Relaxed structures from a DFT study of these cases:
- the reaction O-H* + RuO4 → O-RuO3(OH)* on hydroxylated monoclinic ZrO2(-111), with 4.5 bridging OH per nm²
- RuO4 adsorbed on hydroxylated monoclinic ZrO2(-111), with 4.5 bridging OH per nm²

They can include metastable forms and reference structures, such as a clean host or a free molecule. Learned potentials proposed many of the starting structures, and made any amorphous part.

A slab (H12O78Zr36), relaxed in r2SCAN+rVV10 with the first 45 atoms held:
126
Lattice="11.9703 0 0 -4.9808 11.1149 0 0 0 27.5" pbc="T T F"
H 0.136 2.003 6.001
H 6.455 5.707 6.001
H 0.808 9.414 6
H 7.439 2.71 6.131
H 1.79 6.416 6.131
H -3.862 10.115 6.135
O -0.314 2.757 6.399
O 6.005 6.461 6.4
O 0.357 10.167 6.4
O 7.946 3.331 6.665
O 2.297 7.037 6.664
O -3.355 10.739 6.665
O 10.665 0.424 7.316
O 5.014 4.129 7.315
O -0.636 7.834 7.316
O 4.15 0.677 7.63
O 8.146 0.699 7.563
Zr 9.684 2.355 7.648
O -1.501 4.382 7.631
O 2.496 4.404 7.561
Zr 4.033 6.059 7.648
O -3.154 8.109 7.562
O 4.819 8.087 7.63
Zr -1.617 9.764 7.648
Zr 3.741 2.632 8.046
Zr -1.91 6.337 8.046
Zr 4.411 10.042 8.046
Zr 6.226 0.108 8.101
Zr 0.575 3.813 8.1
Zr 6.894 7.518 8.101
O 1.75 2.014 8.175
O 8.07 5.719 8.178
O 2.42 9.424 8.178
Zr 0.501 0.4 8.405
Zr 6.821 4.106 8.405
Zr 1.17 7.811 8.405
O 5.89 2.14 8.743
O 0.24 5.845 8.743
O 6.559 9.55 8.743
O -0.659 2.231 9.026
O 5.661 5.936 9.027
O 0.01 9.641 9.027
O 8.57 3.07 9.241
O 2.919 6.775 9.241
O -2.731 10.48 9.24
O 3.806 3.021 9.991
O -1.846 6.751 9.969
O 4.465 10.432 9.996
O 6.687 0.195 10.333
O 1.032 3.896 10.306
O 7.352 7.612 10.304
O 0.249 0.327 10.545
O 6.558 4.01 10.541
O 0.914 7.734 10.545
Zr -0.094 5.736 10.833
Zr 6.227 9.452 10.844
Zr 5.559 2.027 10.861
O 4.246 0.467 11.009
O -1.412 4.158 10.975
O 4.917 7.882 10.992
Zr 6.041 6.037 11.123
Zr -0.289 2.344 11.164
Zr 0.404 9.744 11.214
Zr 8.623 3.544 11.254
Zr 2.963 7.295 11.271
Zr -2.675 10.979 11.26
O 9.742 1.72 11.439
O 4.109 5.446 11.447
O -1.547 9.14 11.462
Zr 8.41 0.137 11.622
Zr 2.782 3.877 11.57
Zr -2.883 7.576 11.56
O 1.779 1.901 11.893
O 8.094 5.576 11.854
O 2.463 9.296 11.917
O 7.298 1.986 12.134
O 1.661 5.691 12.062
O -3.992 9.425 12.103
O -1.208 6.498 12.394
O 4.54 2.908 12.468
O 5.222 10.293 12.46
O 6.153 6.597 13.138
O -0.215 2.887 13.193
O 0.484 10.353 13.21
O 2.692 0.003 13.395
O 8.98 3.662 13.389
O 3.39 7.372 13.395
O 8.104 0.034 13.747
O 2.484 3.84 13.694
O -3.188 7.481 13.676
O 0.842 7.63 13.755
Zr 1.527 1.826 14.025
Zr 7.898 5.484 13.996
Zr 2.184 9.14 14.15
O 6.555 3.952 14.243
O 0.288 0.222 14.269
Zr 7.738 2.092 14.335
Zr 2.051 5.871 14.254
Zr -1.053 7.009 14.303
Zr -3.484 9.534 14.313
Zr 4.568 3.371 14.404
Zr 5.284 10.697 14.393
Zr 5.105 7.295 14.659
O 9.842 1.548 14.798
O 5.802 1.578 14.845
Zr -1.361 3.561 14.777
O 0.181 5.28 14.831
O 6.582 8.93 14.847
O -1.442 8.951 14.793
Zr -0.651 11.035 14.767
O 4.077 5.409 15.033
O 3.313 1.854 15.117
O -2.315 5.477 15.092
O 4.09 9.131 15.119
O 6.767 6.297 15.726
O 0.392 2.635 15.76
O 2.12 7.393 15.815
O 1.011 10.017 15.77
O 8.611 3.17 16.013
O -2.606 10.6 16.023
H 7.288 6.939 16.22
H 0.905 3.266 16.276
H 1.916 0.232 16.426
H 8.146 3.912 16.416
H 0.857 9.308 16.404
H 2.749 7.397 16.542
